Relaxed structures from a DFT study of Al(CH3)3 adsorbed on Rh(111) precovered with 3.0 CH3 per nm²

They can include metastable forms and reference structures, such as a clean host or a free molecule. Learned potentials proposed many of the starting structures, and made any amorphous part.

A slab (AlC6H18Rh64), relaxed in rev-vdW-DF2 with the first 32 atoms held:
89
Lattice="10.7803 0 0 -5.3901 9.336 0 0 0 25" pbc="T T F"
Rh 0 1.556 6
Rh 2.695 1.556 6
Rh 5.39 1.556 6
Rh 8.085 1.556 6
Rh -1.347 3.89 6
Rh 1.347 3.89 6
Rh 4.043 3.89 6
Rh 6.738 3.89 6
Rh -2.695 6.224 6
Rh 0 6.224 6
Rh 2.695 6.224 6
Rh 5.39 6.224 6
Rh -4.043 8.558 6
Rh -1.348 8.558 6
Rh 1.348 8.558 6
Rh 4.043 8.558 6
Rh 1.347 0.778 8.2
Rh 4.043 0.778 8.2
Rh 6.738 0.778 8.2
Rh 9.433 0.778 8.2
Rh 0 3.112 8.2
Rh 2.695 3.112 8.2
Rh 5.39 3.112 8.2
Rh 8.085 3.112 8.2
Rh -1.347 5.446 8.2
Rh 1.347 5.446 8.2
Rh 4.043 5.446 8.2
Rh 6.738 5.446 8.2
Rh -2.695 7.78 8.2
Rh 0 7.78 8.2
Rh 2.695 7.78 8.2
Rh 5.39 7.78 8.2
Rh 8.08 0.01 10.345
Rh 4.043 7.002 10.347
Rh 0.001 0.008 10.407
Rh 2.682 0.006 10.376
Rh 5.377 0.015 10.377
Rh -1.339 2.327 10.384
Rh 1.342 2.327 10.38
Rh 4.039 2.339 10.393
Rh 6.727 2.331 10.376
Rh 0.002 4.678 10.366
Rh 2.698 4.659 10.376
Rh 5.378 4.668 10.374
Rh 8.077 4.667 10.36
Rh -4.049 7.022 10.383
Rh -1.345 7.008 10.367
Rh 1.335 7 10.375
Rh 2.694 1.573 12.513
Rh 8.073 1.562 12.526
Rh -1.378 3.907 12.506
Rh 1.338 3.905 12.506
Rh 6.728 3.898 12.522
Rh -2.707 6.202 12.509
Rh 2.685 6.241 12.519
Rh 5.381 6.233 12.518
Rh 3.989 8.542 12.515
Rh -1.34 8.572 12.51
Rh 1.347 8.56 12.511
Rh -0.012 1.617 12.745
Rh 5.4 1.554 12.656
Rh 4.032 3.92 12.66
Rh -0.009 6.229 12.659
Rh -3.987 8.531 12.743
Al 5.211 9.217 14.521
C 5.498 1.32 14.729
H 0.488 3.212 14.749
C 3.793 4.227 14.712
C -0.038 6.234 14.744
H -2.235 8.341 14.709
C 0.086 2.186 14.832
C -3.339 8.39 14.794
H 3.288 5.179 14.946
H 6.025 0.393 15.002
H 4.471 1.296 15.124
H 6.039 2.186 15.137
H 3.204 3.388 15.116
H 0.829 5.667 15.116
H -0.971 5.766 15.096
H 0.021 7.271 15.107
H 4.801 4.231 15.152
H -0.894 2.266 15.327
H -3.665 7.459 15.284
H 0.8 1.693 15.525
H -3.491 9.236 15.497
C 4.514 8.726 16.286
H 4.456 7.629 16.369
H 3.492 9.12 16.407
H 5.127 9.101 17.12

A slab (AlC6H18Rh64), relaxed in rev-vdW-DF2 with the first 32 atoms held:
89
Lattice="10.7803 0 0 -5.3901 9.336 0 0 0 25" pbc="T T F"
Rh 0 1.556 6
Rh 2.695 1.556 6
Rh 5.39 1.556 6
Rh 8.085 1.556 6
Rh -1.347 3.89 6
Rh 1.347 3.89 6
Rh 4.043 3.89 6
Rh 6.738 3.89 6
Rh -2.695 6.224 6
Rh 0 6.224 6
Rh 2.695 6.224 6
Rh 5.39 6.224 6
Rh -4.043 8.558 6
Rh -1.348 8.558 6
Rh 1.348 8.558 6
Rh 4.043 8.558 6
Rh 1.347 0.778 8.2
Rh 4.043 0.778 8.2
Rh 6.738 0.778 8.2
Rh 9.433 0.778 8.2
Rh 0 3.112 8.2
Rh 2.695 3.112 8.2
Rh 5.39 3.112 8.2
Rh 8.085 3.112 8.2
Rh -1.347 5.446 8.2
Rh 1.347 5.446 8.2
Rh 4.043 5.446 8.2
Rh 6.738 5.446 8.2
Rh -2.695 7.78 8.2
Rh 0 7.78 8.2
Rh 2.695 7.78 8.2
Rh 5.39 7.78 8.2
Rh 0.001 0.007 10.411
Rh 8.089 0.007 10.351
Rh -1.339 2.321 10.399
Rh 1.337 2.327 10.376
Rh 4.042 2.336 10.39
Rh 6.74 2.335 10.362
Rh -2.697 4.671 10.351
Rh -0.001 4.678 10.36
Rh 2.689 4.672 10.36
Rh 5.386 4.679 10.36
Rh -4.052 7.021 10.399
Rh -1.343 7.003 10.364
Rh 1.349 7.005 10.4
Rh 4.043 7.01 10.356
Rh -2.711 9.334 10.374
Rh -0.004 9.335 10.359
Rh 2.706 1.569 12.512
Rh -1.372 3.91 12.499
Rh 1.334 3.897 12.502
Rh 6.754 3.911 12.515
Rh -2.701 6.209 12.504
Rh -1.353 8.56 12.506
Rh 4.017 8.557 12.519
Rh 5.371 1.57 12.57
Rh 8.074 1.574 12.57
Rh 4.04 3.882 12.567
Rh -0.011 6.224 12.647
Rh 2.681 6.24 12.57
Rh 5.394 6.225 12.56
Rh 1.344 8.554 12.552
Rh 0.001 1.623 12.731
Rh -3.986 8.536 12.741
C 6.683 0.816 14.216
C 4.021 5.419 14.212
Al 5.244 9.265 14.519
H 7.558 1.366 14.649
H 3.987 4.38 14.637
H 4.935 5.899 14.647
H 3.143 5.965 14.644
H 1.331 9.114 14.636
H 5.77 1.302 14.653
H 0.698 3.175 14.713
C -0.108 6.197 14.733
H -2.307 8.32 14.725
C 0.152 2.217 14.815
C -3.406 8.383 14.827
H 0.752 5.637 15.133
H -1.042 5.708 15.051
H -0.084 7.228 15.121
H -0.822 2.44 15.276
H -3.741 7.454 15.315
H -3.531 9.223 15.544
H 0.772 1.672 15.56
C 4.465 8.818 16.271
H 4.292 7.733 16.354
H 3.49 9.314 16.398
H 5.108 9.12 17.113

A slab (AlC6H18Rh64), relaxed in rev-vdW-DF2 with the first 32 atoms held:
89
Lattice="10.7803 0 0 -5.3901 9.336 0 0 0 25" pbc="T T F"
Rh 0 1.556 6
Rh 2.695 1.556 6
Rh 5.39 1.556 6
Rh 8.085 1.556 6
Rh -1.347 3.89 6
Rh 1.347 3.89 6
Rh 4.043 3.89 6
Rh 6.738 3.89 6
Rh -2.695 6.224 6
Rh 0 6.224 6
Rh 2.695 6.224 6
Rh 5.39 6.224 6
Rh -4.043 8.558 6
Rh -1.348 8.558 6
Rh 1.348 8.558 6
Rh 4.043 8.558 6
Rh 1.347 0.778 8.2
Rh 4.043 0.778 8.2
Rh 6.738 0.778 8.2
Rh 9.433 0.778 8.2
Rh 0 3.112 8.2
Rh 2.695 3.112 8.2
Rh 5.39 3.112 8.2
Rh 8.085 3.112 8.2
Rh -1.347 5.446 8.2
Rh 1.347 5.446 8.2
Rh 4.043 5.446 8.2
Rh 6.738 5.446 8.2
Rh -2.695 7.78 8.2
Rh 0 7.78 8.2
Rh 2.695 7.78 8.2
Rh 5.39 7.78 8.2
Rh 8.08 0.014 10.347
Rh 0.001 0.008 10.406
Rh 2.679 0.005 10.376
Rh 5.38 0.01 10.366
Rh -1.337 2.33 10.379
Rh 1.334 2.327 10.378
Rh 4.036 2.349 10.376
Rh 6.739 2.354 10.375
Rh -0.001 4.679 10.369
Rh 2.702 4.665 10.376
Rh 5.389 4.67 10.394
Rh 8.07 4.668 10.371
Rh -4.047 7.018 10.383
Rh -1.349 7 10.367
Rh 1.338 6.996 10.371
Rh 4.049 6.997 10.351
Rh 8.065 1.549 12.524
Rh 2.7 1.57 12.51
Rh 5.388 1.562 12.523
Rh -1.361 3.912 12.499
Rh 1.344 3.909 12.501
Rh -2.702 6.218 12.501
Rh 2.688 6.247 12.522
Rh 5.371 6.237 12.522
Rh 3.985 8.543 12.516
Rh -1.327 8.581 12.518
Rh 1.344 8.569 12.516
Rh -0.013 1.613 12.745
Rh 4.022 3.898 12.662
Rh 6.746 3.893 12.651
Rh -0.001 6.238 12.659
Rh -3.984 8.534 12.741
Al 5.212 9.196 14.522
C 3.701 3.937 14.724
C 7.059 3.948 14.716
C -0.015 6.268 14.743
H -2.22 8.431 14.705
C 0 2.155 14.845
H 0.232 3.231 14.758
C -3.326 8.41 14.789
H 2.634 3.851 14.982
H 8.127 4.035 14.969
H 6.656 3.014 15.136
H 6.513 4.814 15.121
H 4.094 4.889 15.113
H 0.827 5.664 15.116
H -0.967 5.854 15.109
H 0.101 7.305 15.093
H 4.255 3.089 15.154
H -3.601 7.456 15.267
H -0.968 2.092 15.37
H 0.801 1.764 15.505
H -3.525 9.233 15.507
C 4.534 8.675 16.286
H 4.552 7.578 16.386
H 3.486 8.998 16.393
H 5.112 9.104 17.119

A slab (AlC6H18Rh64), relaxed in rev-vdW-DF2 with the first 32 atoms held:
89
Lattice="10.7803 0 0 -5.3901 9.336 0 0 0 25" pbc="T T F"
Rh 0 1.556 6
Rh 2.695 1.556 6
Rh 5.39 1.556 6
Rh 8.085 1.556 6
Rh -1.347 3.89 6
Rh 1.347 3.89 6
Rh 4.043 3.89 6
Rh 6.738 3.89 6
Rh -2.695 6.224 6
Rh 0 6.224 6
Rh 2.695 6.224 6
Rh 5.39 6.224 6
Rh -4.043 8.558 6
Rh -1.348 8.558 6
Rh 1.348 8.558 6
Rh 4.043 8.558 6
Rh 1.347 0.778 8.2
Rh 4.043 0.778 8.2
Rh 6.738 0.778 8.2
Rh 9.433 0.778 8.2
Rh 0 3.112 8.2
Rh 2.695 3.112 8.2
Rh 5.39 3.112 8.2
Rh 8.085 3.112 8.2
Rh -1.347 5.446 8.2
Rh 1.347 5.446 8.2
Rh 4.043 5.446 8.2
Rh 6.738 5.446 8.2
Rh -2.695 7.78 8.2
Rh 0 7.78 8.2
Rh 2.695 7.78 8.2
Rh 5.39 7.78 8.2
Rh 8.083 0.01 10.343
Rh 0.001 0.008 10.411
Rh 2.682 0.002 10.372
Rh 5.384 0.008 10.373
Rh -1.338 2.327 10.383
Rh 1.338 2.327 10.381
Rh 4.042 2.334 10.392
Rh 6.731 2.33 10.373
Rh -0.001 4.68 10.362
Rh 2.69 4.668 10.363
Rh 5.384 4.674 10.361
Rh 8.08 4.669 10.356
Rh -4.053 7.023 10.402
Rh -1.343 7.008 10.366
Rh 1.343 7 10.386
Rh 4.043 7.008 10.358
Rh 2.696 1.57 12.51
Rh 8.067 1.56 12.527
Rh -1.37 3.911 12.504
Rh 1.327 3.897 12.503
Rh 6.755 3.885 12.516
Rh -2.701 6.206 12.508
Rh -1.332 8.575 12.508
Rh 1.351 8.565 12.513
Rh 3.993 8.567 12.52
Rh 4.038 3.884 12.563
Rh 2.68 6.243 12.571
Rh 5.396 6.226 12.561
Rh -0.011 1.623 12.74
Rh 5.394 1.56 12.656
Rh -0.008 6.229 12.652
Rh -3.981 8.537 12.741
C 4.011 5.42 14.209
Al 5.227 9.253 14.521
H 3.971 4.385 14.639
H 4.93 5.898 14.637
H 3.14 5.975 14.645
C 5.343 1.559 14.742
H 0.506 3.211 14.73
C -0.058 6.262 14.738
H -2.233 8.429 14.713
C 0.088 2.193 14.835
C -3.338 8.419 14.798
H 5.843 0.649 15.107
H 4.296 1.575 15.088
H 5.875 2.448 15.114
H 0.696 5.564 15.133
H -1.058 5.955 15.081
H 0.164 7.281 15.092
H -0.892 2.296 15.327
H -3.62 7.467 15.274
H 0.796 1.708 15.539
H -3.527 9.24 15.522
C 4.51 8.757 16.282
H 4.492 7.663 16.406
H 3.472 9.116 16.37
H 5.089 9.181 17.117

A slab (AlC6H18Rh64), relaxed in rev-vdW-DF2 with the first 32 atoms held:
89
Lattice="10.7803 0 0 -5.3901 9.336 0 0 0 25" pbc="T T F"
Rh 0 1.556 6
Rh 2.695 1.556 6
Rh 5.39 1.556 6
Rh 8.085 1.556 6
Rh -1.347 3.89 6
Rh 1.347 3.89 6
Rh 4.043 3.89 6
Rh 6.738 3.89 6
Rh -2.695 6.224 6
Rh 0 6.224 6
Rh 2.695 6.224 6
Rh 5.39 6.224 6
Rh -4.043 8.558 6
Rh -1.348 8.558 6
Rh 1.348 8.558 6
Rh 4.043 8.558 6
Rh 1.347 0.778 8.2
Rh 4.043 0.778 8.2
Rh 6.738 0.778 8.2
Rh 9.433 0.778 8.2
Rh 0 3.112 8.2
Rh 2.695 3.112 8.2
Rh 5.39 3.112 8.2
Rh 8.085 3.112 8.2
Rh -1.347 5.446 8.2
Rh 1.347 5.446 8.2
Rh 4.043 5.446 8.2
Rh 6.738 5.446 8.2
Rh -2.695 7.78 8.2
Rh 0 7.78 8.2
Rh 2.695 7.78 8.2
Rh 5.39 7.78 8.2
Rh 8.084 0.012 10.345
Rh 0.002 0.007 10.41
Rh 2.678 -0.001 10.375
Rh 5.387 0.003 10.362
Rh -1.334 2.328 10.378
Rh 1.335 2.327 10.378
Rh 4.037 2.344 10.377
Rh 6.744 2.349 10.373
Rh -0.005 4.679 10.363
Rh 2.693 4.672 10.361
Rh 5.397 4.673 10.38
Rh 8.075 4.668 10.366
Rh -4.052 7.018 10.401
Rh -1.348 6.998 10.366
Rh 1.346 6.995 10.382
Rh 4.046 7.003 10.358
Rh 8.067 1.549 12.524
Rh 2.71 1.567 12.513
Rh 5.389 1.558 12.52
Rh -1.357 3.909 12.495
Rh 1.334 3.894 12.499
Rh -2.699 6.213 12.501
Rh -1.323 8.579 12.516
Rh 1.346 8.567 12.516
Rh 3.992 8.565 12.518
Rh 4.039 3.875 12.567
Rh 2.676 6.244 12.571
Rh 5.39 6.229 12.556
Rh -0.004 1.618 12.737
Rh 6.765 3.874 12.659
Rh -0.007 6.232 12.65
Rh -3.978 8.537 12.741
C 3.98 5.429 14.206
Al 5.226 9.249 14.519
H 3.947 4.39 14.632
H 4.889 5.913 14.641
H 3.099 5.973 14.64
H 0.488 3.219 14.721
C 6.952 3.827 14.736
C -0.085 6.224 14.736
H -2.265 8.39 14.729
C 0.108 2.187 14.831
C -3.369 8.391 14.808
H 7.873 3.302 15.032
H 6.082 3.294 15.149
H 6.986 4.859 15.119
H 0.686 5.544 15.129
H -1.078 5.88 15.066
H 0.102 7.244 15.105
H -3.667 7.441 15.279
H -0.858 2.259 15.355
H 0.851 1.719 15.51
H -3.552 9.21 15.537
C 4.489 8.772 16.277
H 4.462 7.679 16.41
H 3.452 9.137 16.352
H 5.063 9.199 17.114

A slab (AlC6H18Rh64), relaxed in rev-vdW-DF2 with the first 32 atoms held:
89
Lattice="10.7803 0 0 -5.3901 9.336 0 0 0 25" pbc="T T F"
Rh 0 1.556 6
Rh 2.695 1.556 6
Rh 5.39 1.556 6
Rh 8.085 1.556 6
Rh -1.347 3.89 6
Rh 1.347 3.89 6
Rh 4.043 3.89 6
Rh 6.738 3.89 6
Rh -2.695 6.224 6
Rh 0 6.224 6
Rh 2.695 6.224 6
Rh 5.39 6.224 6
Rh -4.043 8.558 6
Rh -1.348 8.558 6
Rh 1.348 8.558 6
Rh 4.043 8.558 6
Rh 1.347 0.778 8.2
Rh 4.043 0.778 8.2
Rh 6.738 0.778 8.2
Rh 9.433 0.778 8.2
Rh 0 3.112 8.2
Rh 2.695 3.112 8.2
Rh 5.39 3.112 8.2
Rh 8.085 3.112 8.2
Rh -1.347 5.446 8.2
Rh 1.347 5.446 8.2
Rh 4.043 5.446 8.2
Rh 6.738 5.446 8.2
Rh -2.695 7.78 8.2
Rh 0 7.78 8.2
Rh 2.695 7.78 8.2
Rh 5.39 7.78 8.2
Rh 2.693 0.002 10.361
Rh 5.384 0.002 10.361
Rh 8.079 0.002 10.357
Rh -1.349 2.345 10.377
Rh 1.355 2.333 10.375
Rh 4.04 2.345 10.382
Rh 6.725 2.333 10.378
Rh -0.004 4.668 10.36
Rh 2.691 4.67 10.36
Rh 5.386 4.671 10.361
Rh 8.079 4.669 10.361
Rh -1.351 7.009 10.38
Rh 1.344 6.994 10.392
Rh 4.042 7.003 10.358
Rh 6.739 6.994 10.392
Rh 5.388 9.334 10.359
Rh -0.008 1.554 12.526
Rh 8.083 1.556 12.526
Rh 1.341 3.868 12.529
Rh 6.734 3.865 12.52
Rh -4.078 8.556 12.523
Rh 1.37 8.555 12.525
Rh 4.037 8.596 12.522
Rh 2.67 1.565 12.568
Rh 5.406 1.564 12.568
Rh -1.351 3.874 12.564
Rh 4.04 3.909 12.554
Rh -2.714 6.235 12.572
Rh 0.003 6.232 12.563
Rh 2.672 6.245 12.553
Rh 5.4 6.237 12.566
Rh -1.353 8.574 12.558
C 4.029 0.786 14.201
C -1.372 5.44 14.202
C 4.027 5.483 14.215
H 3.111 6.059 14.549
H 3.133 1.301 14.639
H 4.93 1.304 14.629
H -1.373 4.399 14.625
H 3.984 4.447 14.639
H -2.271 5.951 14.64
H -0.478 5.951 14.643
H -1.355 9.088 14.639
H 4.909 5.997 14.672
H 1.375 3.897 15.043
H 1.233 7.342 15.562
C 1.525 3.858 16.146
H 2.015 2.895 16.366
C 1.742 7.22 16.535
H 0.513 3.819 16.585
H 2.481 8.034 16.619
Al 2.55 5.432 16.756
H 0.98 7.394 17.316
H 4.776 4.306 17.472
H 4.892 6.073 17.665
C 4.219 5.208 17.772
H 4.009 5.103 18.851

A slab (AlC6H18Rh64), relaxed in rev-vdW-DF2 with the first 32 atoms held:
89
Lattice="10.7803 0 0 -5.3901 9.336 0 0 0 27.5" pbc="T T F"
Rh 0 1.556 6
Rh 2.695 1.556 6
Rh 5.39 1.556 6
Rh 8.085 1.556 6
Rh -1.347 3.89 6
Rh 1.347 3.89 6
Rh 4.043 3.89 6
Rh 6.738 3.89 6
Rh -2.695 6.224 6
Rh 0 6.224 6
Rh 2.695 6.224 6
Rh 5.39 6.224 6
Rh -4.043 8.558 6
Rh -1.348 8.558 6
Rh 1.348 8.558 6
Rh 4.043 8.558 6
Rh 1.347 0.778 8.2
Rh 4.043 0.778 8.2
Rh 6.738 0.778 8.2
Rh 9.433 0.778 8.2
Rh 0 3.112 8.2
Rh 2.695 3.112 8.2
Rh 5.39 3.112 8.2
Rh 8.085 3.112 8.2
Rh -1.347 5.446 8.2
Rh 1.347 5.446 8.2
Rh 4.043 5.446 8.2
Rh 6.738 5.446 8.2
Rh -2.695 7.78 8.2
Rh 0 7.78 8.2
Rh 2.695 7.78 8.2
Rh 5.39 7.78 8.2
Rh 5.382 0 10.362
Rh -1.348 2.341 10.363
Rh 1.352 2.335 10.38
Rh 4.041 2.34 10.366
Rh 6.722 2.337 10.384
Rh -2.698 4.675 10.358
Rh -0.003 4.681 10.376
Rh 2.694 4.675 10.358
Rh 5.386 4.681 10.376
Rh -1.348 7.007 10.399
Rh 1.336 6.999 10.378
Rh 4.041 6.999 10.379
Rh 6.729 6.998 10.379
Rh -2.699 9.331 10.37
Rh 2.687 9.33 10.368
Rh 5.386 9.332 10.359
Rh -0.011 1.561 12.53
Rh 8.084 1.562 12.532
Rh -1.356 3.886 12.526
Rh 1.343 3.89 12.527
Rh 4.031 3.925 12.52
Rh 6.739 3.893 12.527
Rh -2.705 6.223 12.526
Rh 2.685 6.226 12.527
Rh -4.081 8.558 12.522
Rh 1.368 8.554 12.524
Rh 4.034 8.576 12.529
Rh 2.672 1.573 12.576
Rh 5.402 1.567 12.571
Rh -1.357 8.555 12.563
Rh -0.004 6.223 12.65
Rh 5.385 6.228 12.663
C 4.016 0.809 14.205
H 3.123 1.336 14.641
H 4.917 1.335 14.628
H -1.38 9.116 14.648
C -0.047 6.242 14.737
C 5.336 6.272 14.749
H 5.342 5.234 15.113
H 0.386 5.299 15.1
H -1.089 6.331 15.082
H 4.426 6.79 15.09
H 6.231 6.806 15.106
H 0.55 7.093 15.1
H 7.094 3.24 15.491
H 8.101 4.503 16.204
H 8.592 2.809 16.357
C 7.717 3.48 16.372
H 4.278 3.272 17.094
H 4.609 4.895 17.687
C 4.751 3.825 17.924
Al 6.667 3.397 18.04
H 4.179 3.614 18.84
C 7.512 2.857 19.729
H 7.441 1.758 19.829
H 8.585 3.101 19.77
H 7.027 3.283 20.62

A slab (C3H9Rh64), relaxed in rev-vdW-DF2 with the first 32 atoms held:
76
Lattice="10.7803 0 0 -5.3901 9.336 0 0 0 25" pbc="T T F"
Rh 0 1.556 6
Rh 2.695 1.556 6
Rh 5.39 1.556 6
Rh 8.085 1.556 6
Rh -1.347 3.89 6
Rh 1.347 3.89 6
Rh 4.043 3.89 6
Rh 6.738 3.89 6
Rh -2.695 6.224 6
Rh 0 6.224 6
Rh 2.695 6.224 6
Rh 5.39 6.224 6
Rh -4.043 8.558 6
Rh -1.348 8.558 6
Rh 1.348 8.558 6
Rh 4.043 8.558 6
Rh 1.347 0.778 8.2
Rh 4.043 0.778 8.2
Rh 6.738 0.778 8.2
Rh 9.433 0.778 8.2
Rh 0 3.112 8.2
Rh 2.695 3.112 8.2
Rh 5.39 3.112 8.2
Rh 8.085 3.112 8.2
Rh -1.347 5.446 8.2
Rh 1.347 5.446 8.2
Rh 4.043 5.446 8.2
Rh 6.738 5.446 8.2
Rh -2.695 7.78 8.2
Rh 0 7.78 8.2
Rh 2.695 7.78 8.2
Rh 5.39 7.78 8.2
Rh 5.39 0.002 10.362
Rh 8.077 0.002 10.364
Rh 10.775 0 10.36
Rh -1.351 2.342 10.359
Rh 1.343 2.344 10.363
Rh 4.043 2.348 10.38
Rh 6.733 2.349 10.374
Rh -0.008 4.681 10.377
Rh 2.693 4.675 10.364
Rh 5.393 4.666 10.38
Rh 8.075 4.666 10.373
Rh -1.345 6.994 10.378
Rh 1.343 6.994 10.387
Rh 4.035 6.998 10.367
Rh 6.732 6.994 10.382
Rh -2.695 9.333 10.362
Rh 8.085 1.547 12.524
Rh 0 1.552 12.525
Rh 2.688 1.551 12.526
Rh 5.382 1.553 12.524
Rh -1.343 3.888 12.518
Rh 1.322 3.868 12.52
Rh -2.706 6.237 12.521
Rh -4.048 8.569 12.527
Rh -1.355 8.571 12.53
Rh 1.34 8.569 12.524
Rh 4.038 8.594 12.522
Rh 4.035 3.874 12.566
Rh -0.011 6.228 12.648
Rh 2.675 6.239 12.57
Rh 5.395 6.24 12.563
Rh 6.771 3.873 12.651
C 4.001 5.476 14.197
H 3.999 4.439 14.626
H 3.111 5.995 14.643
H 4.9 5.99 14.627
C 6.986 3.813 14.727
C -0.064 6.198 14.733
H 7.925 3.317 15.011
H 6.134 3.248 15.135
H 6.984 4.845 15.109
H 0.402 5.267 15.09
H -1.111 6.242 15.069
H 0.485 7.073 15.112
